Relaxed point defects in MgSnAu2O4 (P2/m)

Each is one defect in a periodic cell, named by the atoms that it adds and removes. Nearby atoms may have rearranged, and its site needn't be the most stable one. Unless it was free, the lattice is the bulk crystal's, which may come from another functional.

One Au vacancy (Au15Mg8O32Sn8, charge -1), loosely relaxed in r2SCAN:
63
Lattice="-3.5781 6.3852 -6.1342 -3.5781 -6.3852 -6.1342 -10.8893 0 0.0923" pbc="T T T"
Mg -18.01 0 -12.121
O -16.195 -0.002 -11.151
O -10.762 -0.002 -11.214
Au -5.368 -3.184 -9.201
Au -8.095 -1.588 -9.171
Au -10.814 0.003 -9.156
Au -8.092 1.59 -9.172
Au -5.371 3.188 -9.203
Au -13.538 -1.586 -9.138
Au -13.535 1.593 -9.139
O -5.403 -3.198 -7.152
O -5.429 0.001 -7.159
O -5.405 3.198 -7.153
O -13.539 -4.773 -7.052
O -8.073 -4.791 -7.103
O -10.871 -3.218 -7.084
O -13.529 -1.602 -7.07
O -8.108 -1.603 -7.106
O -10.86 0 -7.098
O -13.528 1.601 -7.07
O -8.108 1.6 -7.108
O -10.869 3.22 -7.085
O -13.536 4.77 -7.051
O -8.074 4.788 -7.103
Sn -6.282 -1.558 -6.166
Mg -3.613 0 -6.186
Sn -6.284 1.557 -6.166
Sn -6.292 -4.78 -6.106
Mg -9.022 -3.194 -6.088
Mg -3.578 -3.193 -6.134
Sn -11.753 -1.606 -6.07
Mg -9.029 -0.002 -6.083
Sn -11.751 1.604 -6.071
Mg -9.023 3.192 -6.088
Mg -3.578 3.191 -6.135
Sn -6.293 4.777 -6.106
Sn -11.763 -4.83 -6.011
Sn -11.76 4.828 -6.01
O -9.937 -4.784 -5.071
O -4.516 -4.785 -5.105
O -7.173 -3.169 -5.09
O -9.972 -1.597 -5.072
O -4.506 -1.614 -5.124
O -7.219 -0.002 -5.074
O -9.97 1.594 -5.073
O -4.508 1.612 -5.124
O -7.176 3.163 -5.09
O -9.937 4.784 -5.067
O -4.516 4.782 -5.106
O -12.641 -3.189 -5.025
O -12.648 -0.002 -5.046
O -12.639 3.185 -5.025
Au -4.503 -1.601 -3.052
Au -1.791 0.004 -3.067
Au -4.506 1.609 -3.052
Au -7.233 -3.166 -3.02
Au -9.971 -1.604 -2.989
Au -7.236 0.003 -3.021
Au -9.97 1.606 -2.99
Au -7.24 3.172 -3.02
O -7.248 0.001 -0.968
O -1.819 0 -0.995
Mg -5.438 0 0.041

One Sn vacancy (Au16Mg8O32Sn7, charge -4), loosely relaxed in r2SCAN:
63
Lattice="-3.5781 6.3852 -6.1342 -3.5781 -6.3852 -6.1342 -10.8893 0 0.0923" pbc="T T T"
O -10.739 -0.022 -11.215
O -16.355 -0.172 -11.092
Au -10.794 -3.169 -9.153
Au -8.091 -1.603 -9.18
Au -5.386 -0.034 -9.206
Au -8.11 1.588 -9.177
Au -13.535 -1.602 -9.135
Au -10.81 -0.011 -9.146
Au -13.441 1.59 -9.117
Au -10.81 3.193 -9.144
O -13.876 -4.785 -7.195
O -10.713 -3.018 -7.177
O -8.054 -4.787 -7.127
O -5.44 -3.168 -7.145
O -13.549 -1.57 -7.078
O -8.071 -1.57 -7.099
O -10.871 0.004 -7.086
O -5.398 0.024 -7.137
O -8.085 1.597 -7.105
O -10.872 3.198 -7.083
O -5.398 3.175 -7.138
O -13.548 4.768 -7.077
O -8.069 4.764 -7.099
O -13.556 1.599 -7.026
Mg -14.389 -6.315 -6.091
Sn -6.301 -4.787 -6.113
Mg -14.391 -3.258 -6.093
Sn -11.747 -1.727 -6.067
Sn -6.301 -1.588 -6.113
Mg -9.052 -0.015 -6.085
Sn -11.745 1.598 -6.067
Sn -6.3 1.599 -6.113
Mg -9.051 3.21 -6.085
Sn -6.299 4.783 -6.112
Sn -11.744 4.922 -6.068
Mg -9.099 -6.315 -6.041
Mg -9.101 -3.259 -6.042
Mg -14.438 -0.014 -6.05
Mg -14.438 3.211 -6.049
O -4.547 -4.789 -5.1
O -7.161 -3.171 -5.081
O -9.942 -1.572 -5.057
O -4.53 -1.569 -5.128
O -12.617 -0.002 -5.05
O -7.202 0.022 -5.088
O -9.934 1.597 -5.109
O -4.515 1.597 -5.122
O -7.202 3.172 -5.088
O -9.94 4.766 -5.057
O -4.529 4.764 -5.127
O -12.779 -3.025 -4.96
O -12.619 3.192 -5.047
O -9.614 -4.789 -4.938
Au -1.811 -3.167 -3.074
Au -4.494 1.592 -3.05
Au -9.957 -1.603 -3
Au -4.513 -1.603 -3.046
Au -12.683 -0.009 -2.989
Au -7.214 -0.036 -3.017
Au -10.052 1.592 -3.018
Au -12.683 3.194 -2.988
O -7.132 -0.166 -1.039
O -1.862 -0.019 -1.01

One interstitial O atom (Au16Mg8O33Sn8, charge -2), loosely relaxed in r2SCAN:
65
Lattice="-3.5781 6.3852 -6.1342 -3.5781 -6.3852 -6.1342 -10.8893 0 0.0923" pbc="T T T"
O -16.184 -0.049 -11.212
O -10.718 -0.003 -11.214
Au -8.115 -1.598 -9.235
Au -13.506 1.58 -9.216
Au -8.092 1.604 -9.199
Au -10.827 -3.157 -9.14
Au -13.535 -1.601 -9.084
Au -16.221 -0.031 -9.139
Au -10.828 -0.036 -9.139
Au -16.175 2.982 -9.08
O -13.501 -4.862 -7.152
O -5.436 -3.171 -7.162
O -8.22 -1.596 -7.166
O -5.439 -0.019 -7.159
O -13.5 1.672 -7.154
O -10.779 3.27 -7.169
O -8.077 -4.813 -7.145
O -10.91 -3.144 -7.09
O -10.908 -0.048 -7.089
O -8.077 1.621 -7.144
O -5.387 3.179 -7.126
O -13.503 4.79 -7.084
O -8.052 4.79 -7.069
O -13.575 -1.597 -7.021
Sn -11.684 -4.872 -6.227
Sn -6.448 -1.597 -6.226
Sn -11.686 1.676 -6.225
Sn -6.293 -4.767 -6.139
Mg -9.11 -3.208 -6.121
Mg -9.111 0.014 -6.121
Sn -6.294 1.578 -6.136
Mg -14.426 3.168 -6.083
Mg -8.975 3.217 -6.082
Sn -11.713 4.791 -6.068
Sn -6.256 4.788 -6.124
Mg -8.975 6.36 -6.083
Mg -3.548 -3.053 -5.805
Sn -11.928 -1.598 -5.763
Mg -3.547 -0.141 -5.801
O -9.898 -4.864 -5.161
O -7.301 -3.229 -5.153
O -7.302 0.032 -5.155
O -9.9 1.669 -5.159
O -4.463 4.79 -5.16
O -4.51 -4.767 -5.132
O -10.002 -1.597 -5.059
O -4.51 1.573 -5.131
O -12.606 3.242 -5.079
O -7.143 3.193 -5.079
O -9.93 4.789 -5.059
O -12.492 -3.6 -4.993
O -4.897 -1.599 -5.042
O -12.501 0.407 -4.991
O -13.501 -1.598 -4.476
Au -7.259 -3.183 -3.1
Au -7.259 -0.022 -3.102
Au -9.927 1.608 -3.08
Au -4.515 1.586 -3.065
Au -9.951 -1.599 -3
Au -4.669 -1.595 -2.987
Au -12.641 3.225 -3.006
Au -12.599 0.21 -2.945
O -7.199 -0.076 -1.038
O -1.81 0.016 -0.992
Mg -10.848 0.024 0.051

One interstitial Mg atom (Au16Mg9O32Sn8, charge +2), loosely relaxed in r2SCAN:
65
Lattice="-3.5781 6.3852 -6.1342 -3.5781 -6.3852 -6.1342 -10.8893 0 0.0923" pbc="T T T"
Mg -12.601 0.018 -12.193
Mg -7.156 -0.028 -12.238
O -10.767 0.009 -11.176
O -16.216 0.005 -11.134
Au -13.461 -1.397 -9.191
Au -5.366 0.002 -9.171
Au -10.84 -3.193 -9.122
Au -8.115 -1.618 -9.144
Au -10.811 0.003 -9.127
Au -8.161 1.395 -9.056
Au -13.503 1.619 -9.107
Au -10.782 3.195 -9.127
Au -16.05 3.194 -9.016
Mg -14.375 -3.191 -7.54
O -13.494 -4.879 -7.09
O -8.091 -4.774 -7.075
O -10.899 -3.19 -7.066
O -5.422 -3.19 -7.14
O -8.092 -1.61 -7.075
O -13.494 -1.502 -7.09
O -10.856 -0.008 -7.076
O -5.408 -0.004 -7.115
O -10.849 3.195 -7.073
O -5.404 3.194 -7.088
O -13.533 1.604 -7.039
O -8.087 1.572 -7.033
O -13.533 4.785 -7.039
O -8.086 4.814 -7.034
Sn -6.308 -4.797 -6.09
Mg -9.023 -3.192 -6.057
Sn -6.31 -1.587 -6.09
Mg -9.024 -0.018 -6.057
Mg -3.578 0.03 -6.104
Sn -11.749 1.594 -6.058
Sn -6.297 1.595 -6.058
Mg -9.023 3.193 -6.056
Mg -3.578 3.193 -6.105
Sn -11.749 4.793 -6.059
Sn -6.296 4.791 -6.058
Sn -11.737 -4.799 -6.026
Sn -11.737 -1.585 -6.026
O -9.96 1.573 -5.08
O -4.513 1.601 -5.077
O -9.959 4.814 -5.081
O -4.512 4.783 -5.077
O -4.553 -4.881 -5.024
O -9.954 -4.774 -5.041
O -12.624 -3.194 -4.977
O -7.149 -3.194 -5.048
O -9.955 -1.61 -5.041
O -4.553 -1.505 -5.025
O -12.638 -0.007 -5
O -7.19 -0.011 -5.041
O -12.642 3.191 -5.029
O -7.197 3.191 -5.041
Mg -3.671 -3.193 -4.571
Au -9.884 1.403 -3.055
Au -1.992 3.195 -3.1
Au -9.927 -1.613 -2.972
Au -7.232 0 -2.992
Au -1.788 0.002 -3.037
Au -4.537 1.618 -3.01
Au -4.58 -1.397 -2.924
O -1.829 0.009 -0.982
O -7.278 0.012 -0.942

One interstitial Au atom (Au17Mg8O32Sn8, charge +1), loosely relaxed in r2SCAN:
65
Lattice="-3.5781 6.3852 -6.1342 -3.5781 -6.3852 -6.1342 -10.8893 0 0.0923" pbc="T T T"
O -16.192 0.023 -11.178
O -10.737 0.038 -11.222
Au -10.846 -3.162 -9.156
Au -8.067 -2.022 -9.229
Au -13.521 -1.56 -9.153
Au -10.861 0.014 -9.177
Au -16.195 -3.155 -9.143
Au -16.215 0.036 -9.128
Au -13.518 1.62 -9.149
Au -8.107 0.42 -8.74
O -5.389 -3.125 -7.187
O -5.414 0.053 -7.167
O -5.411 3.206 -7.168
O -13.474 -4.775 -7.099
O -8.076 -4.775 -7.127
O -10.837 -3.168 -7.107
O -8.065 -1.72 -7.124
O -13.515 -1.56 -7.083
O -10.851 0.025 -7.111
O -13.52 1.628 -7.086
O -10.846 3.221 -7.123
O -13.51 4.811 -7.078
O -8.079 4.896 -7.111
O -8.099 1.655 -6.948
Sn -6.277 -4.77 -6.179
Mg -14.426 -3.173 -6.17
Mg -9.011 -6.352 -6.067
Sn -11.724 -4.765 -6.08
Mg -9.013 -3.192 -6.065
Sn -11.733 -1.572 -6.082
Sn -6.287 -1.572 -6.132
Mg -14.451 0.05 -6.096
Sn -11.739 1.627 -6.086
Sn -6.292 1.63 -6.075
Mg -14.451 3.213 -6.099
Mg -9.022 3.241 -6.082
Sn -11.73 4.814 -6.083
Sn -6.287 4.816 -6.131
Mg -9.043 0.033 -5.989
O -4.472 -4.79 -5.311
O -9.944 -4.769 -5.078
O -12.609 -3.166 -5.052
O -7.158 -3.193 -5.09
O -9.949 -1.581 -5.081
O -4.511 -1.431 -5.136
O -12.625 0.029 -5.06
O -7.187 -0.017 -5.077
O -9.987 1.637 -5.065
O -4.496 1.633 -5.126
O -12.625 3.22 -5.058
O -7.18 3.259 -5.069
O -4.495 4.737 -5.149
O -9.951 4.82 -5.086
Au -4.455 -3.58 -3.5
Au -4.49 1.633 -3.059
Au -12.608 -3.168 -2.989
Au -7.233 -3.191 -3.038
Au -9.938 -1.59 -3.011
Au -4.505 -1.104 -3.034
Au -12.612 0.015 -3.01
Au -7.266 0.008 -3.025
Au -9.937 1.62 -3.015
O -1.814 -0.014 -1.057
O -7.26 0.025 -0.974
Mg -10.864 0.006 0.055

One interstitial Sn atom (Au16Mg8O32Sn9, charge +2), loosely relaxed in r2SCAN:
65
Lattice="-3.5781 6.3852 -6.1342 -3.5781 -6.3852 -6.1342 -10.8893 0 0.0923" pbc="T T T"
Mg -7.198 -0.041 -12.172
O -16.209 0.048 -11.174
O -10.789 -0.012 -11.247
Au -13.559 -1.702 -9.17
Au -8.107 -1.593 -9.221
Au -10.771 -0.008 -9.201
Au -5.414 0.007 -9.222
Au -8.101 1.59 -9.212
Au -13.53 0.969 -9.06
O -8.075 -4.841 -7.171
O -10.906 -3.231 -7.246
O -5.427 -3.209 -7.154
O -8.054 -1.573 -7.177
O -5.413 -0.019 -7.175
O -8.103 1.568 -7.161
O -5.425 3.174 -7.2
O -8.112 4.785 -7.159
O -13.562 -4.71 -7.127
O -13.582 -1.616 -7.116
O -10.853 0.012 -7.148
O -10.896 3.193 -7.142
O -13.552 1.538 -6.988
O -13.557 4.711 -6.872
Mg -9 -3.206 -6.448
Sn -11.77 -4.799 -6.158
Sn -11.767 -1.614 -6.213
Sn -6.321 1.572 -6.165
Mg -9.031 3.181 -6.194
Sn -6.328 4.77 -6.167
Sn -6.31 -4.808 -6.14
Mg -3.608 -3.201 -6.14
Sn -6.305 -1.607 -6.137
Mg -9.022 -0.024 -6.129
Mg -3.598 -0.021 -6.097
Sn -11.754 1.578 -6.069
Mg -3.609 3.149 -6.065
Sn -11.755 4.761 -6.013
O -9.962 -1.755 -5.275
O -7.219 3.171 -5.167
O -4.529 -4.802 -5.135
O -9.989 -4.695 -5.138
O -12.629 -3.191 -5.096
O -7.223 -3.209 -5.134
O -4.524 -1.619 -5.135
O -12.599 -0.079 -5.057
O -7.204 -0.022 -5.104
O -9.945 1.637 -5.136
O -4.561 1.566 -5.139
O -9.946 4.769 -5.09
O -4.586 4.755 -5.125
O -12.625 3.135 -4.989
Sn -9.962 -2.891 -3.53
Au -7.221 -3.199 -3.069
Au -1.837 -3.195 -3.128
Au -4.529 -1.611 -3.079
Au -1.834 -0.038 -3.101
Au -4.53 1.54 -3.093
Au -9.977 1.936 -3.094
Au -7.233 3.162 -3.138
Au -1.846 3.153 -3.055
Au -7.181 -0.019 -3.045
Au -9.948 -0.539 -2.593
O -7.285 -0.033 -0.978
O -1.847 -0.016 -1.039
Mg -5.447 -0.007 -0.008

O in place of one Mg atom (Au16Mg7O33Sn8, charge -2), loosely relaxed in r2SCAN:
64
Lattice="-3.5781 6.3852 -6.1342 -3.5781 -6.3852 -6.1342 -10.8893 0 0.0923" pbc="T T T"
O -10.706 -0.001 -11.238
O -16.061 -0.024 -11.135
Au -13.529 -1.602 -9.167
Au -8.101 -1.65 -9.163
Au -10.766 -0.012 -9.189
Au -5.38 -0.011 -9.211
Au -13.527 1.561 -9.173
Au -10.774 -3.198 -9.149
Au -16.256 3.146 -9.129
Au -8.159 1.712 -8.899
O -13.311 -4.535 -7.261
O -5.402 -3.183 -7.166
O -5.41 3.115 -7.164
O -13.442 4.556 -7.156
O -8.077 -4.807 -7.121
O -10.784 -3.193 -7.1
O -13.519 -1.59 -7.093
O -8.065 -1.589 -7.094
O -10.835 -0.033 -7.136
O -5.429 -0.014 -7.149
O -13.533 1.543 -7.098
O -10.825 3.163 -7.123
O -8.082 4.725 -7.081
O -8.069 1.515 -6.925
Sn -6.229 -4.855 -6.212
Sn -11.754 -4.837 -6.082
Mg -14.419 -3.239 -6.15
Mg -9.001 -3.222 -6.11
Sn -11.728 -1.638 -6.11
Sn -6.285 -1.631 -6.092
Mg -14.452 -0.027 -6.086
Sn -11.744 1.576 -6.133
Mg -14.451 3.19 -6.065
Mg -9.019 3.17 -6.056
Sn -11.781 4.777 -6.079
Sn -6.243 4.756 -6.127
Mg -8.996 6.349 -6.097
Mg -9.016 -0.052 -6.047
Sn -6.259 1.566 -6.039
O -4.217 -5.115 -5.654
O -9.938 -4.807 -5.108
O -12.627 -3.21 -5.051
O -7.226 -3.223 -5.129
O -9.958 -1.612 -5.095
O -4.486 -1.549 -5.14
O -12.605 -0.034 -5.103
O -9.984 1.545 -5.13
O -4.457 1.535 -5.126
O -7.188 3.162 -5.063
O -9.958 4.747 -5.096
O -7.159 -0.054 -5.037
O -12.619 3.135 -5.044
O -4.587 4.527 -5.044
O -4.862 -4.165 -4.637
Au -7.267 -3.207 -3.064
Au -12.693 -0.071 -3.069
Au -9.879 1.63 -3.099
Au -4.483 1.563 -3.052
Au -9.932 -1.663 -3.033
Au -4.5 -1.58 -3.04
Au -7.206 -0.042 -3
Au -12.663 3.167 -2.998
O -2.059 -0.103 -1.179
O -7.243 -0.04 -0.968

O in place of one Mg atom (Au16Mg7O33Sn8, charge -4), loosely relaxed in r2SCAN:
64
Lattice="-3.5781 6.3852 -6.1342 -3.5781 -6.3852 -6.1342 -10.8893 0 0.0923" pbc="T T T"
O -16.139 -0.004 -11.182
O -11.194 0.001 -11.169
O -8.814 0.005 -10.944
Au -13.552 -1.588 -9.216
Au -10.954 0 -9.183
Au -5.419 -0.001 -9.25
Au -13.555 1.578 -9.214
Au -8.018 -1.843 -9.116
Au -8.024 1.85 -9.117
O -13.461 -4.536 -7.174
O -5.373 -3.183 -7.168
O -5.415 0.003 -7.203
O -5.373 3.19 -7.166
O -13.456 4.529 -7.175
O -7.984 -4.772 -7.087
O -10.801 -3.181 -7.128
O -8.027 -1.575 -7.074
O -13.465 -1.536 -7.124
O -10.766 -0.001 -7.135
O -13.464 1.532 -7.123
O -8.024 1.576 -7.073
O -10.799 3.182 -7.128
O -7.98 4.773 -7.088
Sn -11.817 -4.796 -6.093
Mg -8.956 -3.234 -6.14
Mg -14.417 -3.087 -6.131
Sn -11.678 -1.593 -6.123
Sn -6.234 -1.633 -6.101
Mg -14.425 0 -6.126
Mg -8.942 -0.001 -6.127
Sn -11.674 1.587 -6.123
Sn -6.232 1.633 -6.101
Mg -14.413 3.083 -6.13
Mg -8.95 3.236 -6.142
Sn -11.815 4.792 -6.092
Sn -6.114 -4.914 -5.897
Sn -6.101 4.917 -5.896
O -10.019 -4.756 -5.152
O -4.459 -1.416 -5.15
O -10.015 4.755 -5.154
O -7.209 -3.182 -5.084
O -12.587 -3.124 -5.06
O -9.904 -1.58 -5.127
O -12.559 -0.003 -5.102
O -7.144 -0.001 -5.097
O -4.458 1.422 -5.149
O -9.901 1.577 -5.128
O -12.584 3.115 -5.062
O -7.199 3.182 -5.083
O -4.571 -3.996 -4.909
O -4.547 4.015 -4.913
Au -9.913 -1.654 -3.061
Au -7.227 0.004 -3.061
Au -9.912 1.652 -3.062
Au -12.643 -3.154 -2.987
Au -7.217 -3.184 -3.044
Au -4.439 -1.519 -3.036
Au -12.669 0.001 -3.038
Au -4.44 1.526 -3.034
Au -12.646 3.156 -2.989
Au -7.214 3.185 -3.043
O -1.965 0.005 -1.156
O -7.323 0.001 -1.021
Mg -5.468 -0.002 -0.136

O in place of one Mg atom (Au16Mg7O33Sn8, charge -3, atomic moments summing to 0.9 μB), loosely relaxed in r2SCAN:
64
Lattice="-3.5781 6.3852 -6.1342 -3.5781 -6.3852 -6.1342 -10.8893 0 0.0923" pbc="T T T"
O -16.139 -0.003 -11.173
O -11.143 -0.002 -11.195
O -8.763 0.005 -10.881
Au -13.551 -1.578 -9.211
Au -10.944 -0.01 -9.19
Au -5.417 -0.001 -9.246
Au -13.549 1.572 -9.212
Au -8.034 -1.888 -9.143
Au -8.031 1.888 -9.147
O -13.458 -4.538 -7.18
O -5.377 -3.183 -7.17
O -5.415 0.005 -7.203
O -5.379 3.195 -7.169
O -13.457 4.535 -7.18
O -7.982 -4.777 -7.102
O -10.808 -3.179 -7.129
O -8.027 -1.586 -7.103
O -13.464 -1.527 -7.121
O -10.78 0 -7.14
O -13.465 1.527 -7.119
O -8.025 1.586 -7.105
O -10.806 3.181 -7.128
O -7.984 4.777 -7.103
Mg -14.408 -3.082 -6.152
Sn -11.816 -4.798 -6.092
Mg -8.963 -3.235 -6.142
Sn -11.679 -1.59 -6.109
Sn -6.239 -1.63 -6.106
Mg -14.422 0.002 -6.112
Mg -8.948 0 -6.144
Sn -11.679 1.589 -6.111
Sn -6.24 1.633 -6.107
Mg -14.409 3.083 -6.149
Mg -8.962 3.234 -6.144
Sn -11.816 4.794 -6.093
Sn -6.123 -4.898 -5.891
Sn -6.12 4.903 -5.893
O -10.01 -4.764 -5.152
O -7.21 -3.186 -5.084
O -12.589 -3.127 -5.055
O -9.898 -1.578 -5.129
O -4.465 -1.419 -5.138
O -12.556 -0.002 -5.067
O -7.153 -0.001 -5.109
O -4.468 1.424 -5.137
O -9.898 1.577 -5.13
O -12.59 3.123 -5.056
O -7.209 3.183 -5.083
O -10.01 4.761 -5.148
O -4.563 -4.003 -4.933
O -4.559 4.013 -4.932
Au -9.913 -1.656 -3.065
Au -7.245 -0.001 -3.068
Au -9.913 1.649 -3.065
Au -12.637 -3.16 -2.986
Au -7.237 -3.189 -3.041
Au -4.431 -1.514 -3.036
Au -12.642 0.002 -2.989
Au -4.429 1.518 -3.035
Au -12.639 3.164 -2.987
Au -7.239 3.187 -3.041
O -1.937 0.007 -1.085
O -7.323 0 -1.026
Mg -5.471 -0.001 -0.126

O in place of one Au atom (Au15Mg8O33Sn8, charge +1), loosely relaxed in r2SCAN:
64
Lattice="-3.5781 6.3852 -6.1342 -3.5781 -6.3852 -6.1342 -10.8893 0 0.0923" pbc="T T T"
O -10.835 0.019 -11.17
O -16.195 0.028 -11.142
Au -5.445 -3.112 -9.207
Au -7.979 -1.725 -9.171
Au -11.033 0.074 -9.16
Au -10.817 -3.191 -9.12
Au -13.522 -1.612 -9.128
Au -16.239 0.037 -9.093
Au -13.476 1.586 -9.134
Au -16.231 3.174 -9.085
O -9.04 -0.054 -8.975
O -5.423 -3.118 -7.182
O -13.483 -4.766 -7.084
O -8.037 -4.768 -7.099
O -10.834 -3.167 -7.078
O -8.017 -1.674 -7.14
O -13.526 -1.598 -7.058
O -10.976 0.044 -7.139
O -5.398 0.015 -7.145
O -13.538 1.616 -7.07
O -10.886 3.217 -7.092
O -5.406 3.23 -7.135
O -13.531 4.838 -7.078
O -8.085 4.817 -7.091
O -8.075 1.672 -7.016
Mg -8.997 0.052 -6.335
Mg -3.592 -6.318 -6.1
Sn -11.73 -4.771 -6.064
Sn -6.252 -4.766 -6.069
Mg -8.995 -3.18 -6.065
Mg -3.583 -3.213 -6.105
Sn -6.262 -1.582 -6.063
Mg -3.594 0.014 -6.126
Sn -6.339 1.617 -6.117
Mg -14.487 3.217 -6.078
Mg -9.011 3.184 -6.1
Sn -11.751 4.824 -6.073
Sn -6.31 4.799 -6.076
Sn -11.757 -1.581 -6.037
Sn -11.779 1.634 -6.024
O -4.491 -4.756 -5.22
O -9.933 -4.78 -5.06
O -4.478 -1.579 -5.09
O -9.942 -1.53 -5.114
O -7.193 -0.035 -5.076
O -10.013 1.61 -5.064
O -4.54 1.62 -5.11
O -9.973 4.794 -5.058
O -4.488 4.771 -5.075
O -12.606 -3.188 -5.002
O -7.183 -3.17 -5.045
O -12.664 0.019 -5.01
O -12.686 3.245 -5.023
O -7.17 3.256 -5.01
Au -7.224 -3.166 -3.003
Au -4.492 -1.609 -3.021
Au -9.946 -1.533 -3.029
Au -7.232 -0.006 -3.03
Au -1.821 -0.038 -3.049
Au -9.992 1.607 -3.007
Au -4.497 1.62 -3.04
O -7.262 0.025 -0.97
O -1.86 -0.046 -1.004
Mg -5.438 0.012 0.011

O in place of one Au atom (Au15Mg8O33Sn8, charge -1), loosely relaxed in r2SCAN:
64
Lattice="-3.5781 6.3852 -6.1342 -3.5781 -6.3852 -6.1342 -10.8893 0 0.0923" pbc="T T T"
O -10.856 0.056 -11.226
O -16.194 0.037 -11.132
Au -7.76 -1.817 -9.231
Au -5.352 0.053 -9.17
Au -11.224 0.215 -9.19
Au -5.376 3.198 -9.155
Au -16.22 -3.159 -9.091
Au -10.843 -3.204 -9.109
Au -13.559 -1.594 -9.105
O -9.324 -0.548 -9.051
Au -13.591 1.656 -9.114
O -7.919 -1.71 -7.156
Mg -8.96 0.011 -7.176
O -8.044 -4.749 -7.097
O -10.844 -3.163 -7.068
O -5.375 -3.134 -7.14
O -5.391 0.019 -7.126
O -11.001 0.093 -7.1
O -8.057 1.702 -7.073
O -10.875 3.227 -7.083
O -5.431 3.234 -7.112
O -13.51 4.848 -7.074
O -8.081 4.801 -7.063
O -13.49 -4.769 -7.036
O -13.521 -1.591 -7.019
O -13.541 1.64 -7.036
Mg -3.589 -6.325 -6.089
Sn -6.252 -4.769 -6.067
Mg -8.987 -3.162 -6.062
Mg -3.575 -3.218 -6.063
Mg -3.582 0.027 -6.111
Sn -6.349 1.613 -6.09
Mg -14.483 3.219 -6.09
Mg -9.012 3.182 -6.072
Sn -11.747 4.827 -6.058
Sn -11.731 -4.752 -6.039
Sn -11.739 -1.558 -6.012
Sn -6.24 -1.582 -6.026
Sn -11.765 1.648 -5.985
Sn -6.302 4.82 -6.014
O -4.499 -4.772 -5.175
O -9.947 -4.766 -5.055
O -9.964 -1.631 -5.082
O -4.452 -1.583 -5.063
O -4.532 1.621 -5.115
O -9.976 4.836 -5.053
O -4.432 4.761 -5.138
O -12.623 -3.179 -4.982
O -7.17 -3.172 -5.033
O -12.662 0.032 -4.987
O -7.106 -0.019 -5.045
O -10.055 1.783 -4.978
O -7.179 3.241 -5.007
O -12.688 3.256 -5.011
Au -7.218 -3.161 -2.991
Au -4.478 -1.621 -2.99
Au -9.932 -1.548 -3.023
Au -7.222 0.004 -3.016
Au -1.814 -0.025 -3.026
Au -4.501 1.587 -3.04
Au -9.994 1.663 -2.955
O -7.273 0.041 -0.954
O -1.849 -0.039 -0.984
Mg -5.438 0.025 0

O in place of one Sn atom (Au16Mg8O33Sn7, charge -4), loosely relaxed in r2SCAN:
64
Lattice="-3.5781 6.3852 -6.1342 -3.5781 -6.3852 -6.1342 -10.8893 0 0.0923" pbc="T T T"
O -10.717 -0.011 -11.209
O -16.34 -0.338 -10.962
Au -8.062 -1.596 -9.162
Au -10.785 -0.01 -9.154
Au -8.039 1.593 -9.189
Au -10.776 -3.17 -9.136
Au -13.497 -1.624 -9.123
Au -5.334 -0.097 -9.113
Au -13.441 1.593 -9.117
O -14.272 -4.786 -7.488
O -10.664 -2.999 -7.164
O -8.042 -4.785 -7.111
O -5.44 -3.152 -7.139
O -13.519 -1.609 -7.059
O -8.037 -1.57 -7.089
O -10.851 -0.009 -7.108
O -5.355 0.025 -7.071
O -8.01 1.599 -7.129
O -10.853 3.21 -7.106
O -5.353 3.173 -7.072
O -13.517 4.807 -7.057
O -8.034 4.768 -7.089
O -13.553 1.599 -7.032
O -13.1 -4.784 -6.555
Sn -6.275 -4.787 -6.129
Sn -11.706 -1.717 -6.053
Sn -6.276 -1.59 -6.086
Mg -9.008 -0.026 -6.133
Sn -11.727 1.598 -6.115
Sn -6.264 1.599 -6.071
Mg -9.006 3.221 -6.135
Sn -6.273 4.786 -6.085
Sn -11.701 4.913 -6.054
Mg -14.321 -6.313 -5.996
Mg -9.067 -6.316 -6.024
Mg -14.328 -3.257 -5.996
Mg -9.071 -3.262 -6.023
Mg -14.404 -0.026 -6.021
Mg -14.402 3.223 -6.021
O -9.859 1.597 -5.244
O -4.524 -4.789 -5.112
O -7.14 -3.18 -5.075
O -9.896 -1.558 -5.05
O -4.507 -1.582 -5.101
O -12.578 0.027 -5.06
O -7.188 0.024 -5.071
O -4.476 1.597 -5.087
O -12.579 3.165 -5.057
O -7.186 3.17 -5.071
O -9.894 4.75 -5.051
O -4.504 4.778 -5.101
O -9.618 -4.792 -4.936
O -12.77 -2.853 -4.829
Au -10.115 1.595 -3.238
Au -1.804 -0.017 -3.084
Au -1.804 3.206 -3.083
Au -7.21 -3.187 -3.02
Au -1.759 -3.1 -2.98
Au -9.917 -1.574 -2.987
Au -4.485 -1.598 -3.028
Au -7.195 -0.027 -3
Au -4.473 1.596 -3.027
O -7.083 -0.186 -1.028
O -1.861 -0.034 -1.005
